Relaxed structures: Ru(0001) on Al2O3(0001) (corundum structure)

The metal film is strained to fit the substrate, and the learned potential PET-MAD placed it. DFT then relaxed the substrate's upper half and the film's two nearest planes, with the rest of the film rigid.

The substrate's slab alone (32 Al and 48 O atoms), relaxed in r2SCAN+rVV10:
80
Lattice="9.5042 0 0 -4.7521 8.2309 0 0 0 26.8583" pbc="T T F"
Al -0.002 2.741 5.5
Al 4.75 2.741 5.5
Al -2.378 6.857 5.5
Al 2.374 6.857 5.5
O 1.569 0.101 5.658
O 6.321 0.101 5.658
O 3.876 1.307 5.658
O 8.628 1.307 5.658
O 1.678 2.702 5.659
O 6.43 2.702 5.659
O -0.807 4.216 5.658
O 3.945 4.216 5.658
O 1.5 5.422 5.658
O 6.252 5.422 5.658
O -0.698 6.817 5.659
O 4.054 6.817 5.659
Al 2.375 4.114 6.536
Al 7.127 4.114 6.536
Al -0.002 8.229 6.536
Al 4.75 8.229 6.536
Al 2.375 1.37 6.803
Al 7.127 1.37 6.803
Al -0.001 5.486 6.803
Al 4.751 5.486 6.803
O 0.735 1.281 7.804
O 5.487 1.281 7.804
O -1.635 2.836 7.804
O 3.117 2.836 7.804
O 0.897 4.111 7.804
O 5.649 4.111 7.804
O -1.641 5.396 7.804
O 3.111 5.396 7.804
O -4.011 6.952 7.804
O 0.742 6.952 7.804
O -1.479 8.226 7.804
O 3.273 8.226 7.804
Al 0 2.744 8.661
Al 4.752 2.744 8.661
Al -2.376 6.859 8.661
Al 2.376 6.859 8.661
Al 0 0 9.115
Al 4.752 0 9.115
Al -2.376 4.115 9.115
Al 2.376 4.115 9.115
O -0.735 1.46 9.988
O 4.017 1.46 9.988
O 1.478 2.749 9.988
O 6.23 2.749 9.988
O -0.745 4.021 9.988
O 4.007 4.021 9.988
O -3.111 5.575 9.988
O 1.641 5.575 9.988
O -0.898 6.864 9.988
O 3.854 6.864 9.988
O -3.121 8.136 9.988
O 1.631 8.136 9.988
Al 2.375 1.371 10.989
Al 7.127 1.371 10.989
Al -0.001 5.487 10.989
Al 4.751 5.487 10.989
Al -0.001 2.743 11.26
Al 4.751 2.743 11.26
Al -2.377 6.858 11.26
Al 2.375 6.858 11.26
O 3.071 0.04 12.133
O 7.823 0.04 12.133
O 0.874 1.434 12.133
O 5.627 1.434 12.133
O 3.18 2.639 12.133
O 7.932 2.639 12.133
O 0.695 4.155 12.133
O 5.447 4.155 12.133
O -1.502 5.55 12.133
O 3.25 5.55 12.133
O 0.804 6.755 12.133
O 5.556 6.755 12.133
Al 4.751 -0.001 12.281
Al 9.503 -0.001 12.281
Al 2.375 4.115 12.281
Al 7.127 4.115 12.281

The strained film alone (52 Ru atoms), relaxed in r2SCAN+rVV10:
52
Lattice="9.5042 0 0 -4.7521 8.2309 0 0 0 26.8583" pbc="T T F"
Ru 5.264 0.447 14.519
Ru 7.823 1.08 14.519
Ru 0.878 1.713 14.519
Ru 3.437 2.346 14.519
Ru 5.995 2.979 14.519
Ru -0.95 3.612 14.519
Ru 1.609 4.246 14.519
Ru 4.168 4.879 14.519
Ru -2.778 5.512 14.519
Ru -0.219 6.145 14.519
Ru 2.34 6.778 14.519
Ru 4.899 7.411 14.519
Ru -2.047 8.044 14.519
Ru 1.243 0.235 16.603
Ru 3.802 0.869 16.603
Ru 6.361 1.502 16.603
Ru -0.584 2.135 16.603
Ru 1.975 2.768 16.603
Ru 4.533 3.401 16.603
Ru 7.092 4.034 16.603
Ru 0.147 4.668 16.603
Ru 2.706 5.301 16.603
Ru 5.264 5.934 16.603
Ru -1.681 6.567 16.603
Ru 0.878 7.2 16.603
Ru 3.437 7.833 16.603
Ru 5.265 0.447 18.758
Ru 7.824 1.08 18.758
Ru 0.879 1.713 18.758
Ru 3.438 2.346 18.758
Ru 5.996 2.979 18.758
Ru -0.949 3.613 18.758
Ru 1.61 4.246 18.758
Ru 4.169 4.879 18.758
Ru -2.777 5.512 18.758
Ru -0.218 6.145 18.758
Ru 2.341 6.778 18.758
Ru 4.9 7.411 18.758
Ru -2.046 8.044 18.758
Ru 1.244 0.236 20.886
Ru 3.803 0.869 20.886
Ru 6.362 1.502 20.886
Ru -0.584 2.135 20.886
Ru 1.975 2.768 20.886
Ru 4.534 3.402 20.886
Ru 7.093 4.035 20.886
Ru 0.148 4.668 20.886
Ru 2.706 5.301 20.886
Ru 5.265 5.934 20.886
Ru -1.68 6.567 20.886
Ru 0.879 7.2 20.886
Ru 3.438 7.833 20.886
